Relaxed point defects in CdZnSi2P4 (I-4)

Each is one defect in a periodic cell, named by the atoms that it adds and removes. Nearby atoms may have rearranged, and its site needn't be the most stable one. Unless it was free, the lattice is the bulk crystal's, which may come from another functional.

Na in place of one Cd atom (Cd5NaP24Si12Zn6, atomic moments summing to 0.5 μB), relaxed in r2SCAN:
48
Lattice="2.7631 -8.2894 -5.2567 2.7631 8.2894 -5.2567 8.2894 -2.7631 5.2567" pbc="T T T"
Zn 5.522 -2.732 -7.922
Zn 5.558 2.708 -7.898
P 4.229 -4.3 -6.622
P 6.849 -1.202 -6.635
P 4.209 1.195 -6.616
Cd 8.299 -2.744 -5.262
Si 5.533 -0.009 -5.256
Si 5.536 5.481 -5.275
Si 5.534 -5.528 -5.242
Cd 2.772 -2.76 -5.24
Si 11.027 0.016 -5.185
Cd 2.763 2.746 -5.236
Cd 8.313 2.749 -5.23
P 4.338 -6.859 -3.927
P 6.748 -4.191 -3.896
P 12.246 -4.185 -3.899
P 4.337 -1.32 -3.876
P 9.84 -1.331 -3.853
P 6.737 1.307 -3.876
P 4.329 4.196 -3.883
Si 5.51 -8.29 -2.658
Zn 8.261 5.463 -2.666
Zn 8.293 -5.509 -2.633
Si 5.535 -2.779 -2.62
Si 11.061 -2.795 -2.617
Zn 2.766 -0.01 -2.612
Zn 8.285 -0.003 -2.605
Si 11.095 2.734 -2.588
Si 5.528 2.754 -2.624
P 9.395 -9.321 -1.547
P 6.994 -7.105 -1.393
P 4.11 -4.022 -1.375
P 1.51 -1.62 -1.394
P 6.969 -1.567 -1.355
P 9.611 1.549 -1.354
P 4.08 1.561 -1.372
P 6.967 3.962 -1.364
P 9.604 -3.971 -1.349
Si 8.284 -2.77 0.013
Cd 5.511 -0.007 -0.003
Si 8.304 2.778 0.01
P 7.072 1.457 1.348
P 9.515 -6.986 1.392
P 7.125 -4.111 1.397
P 3.963 -1.468 1.352
P 9.476 -1.451 1.403
Si 8.298 0.052 2.62
Na 8.208 -2.687 5.043
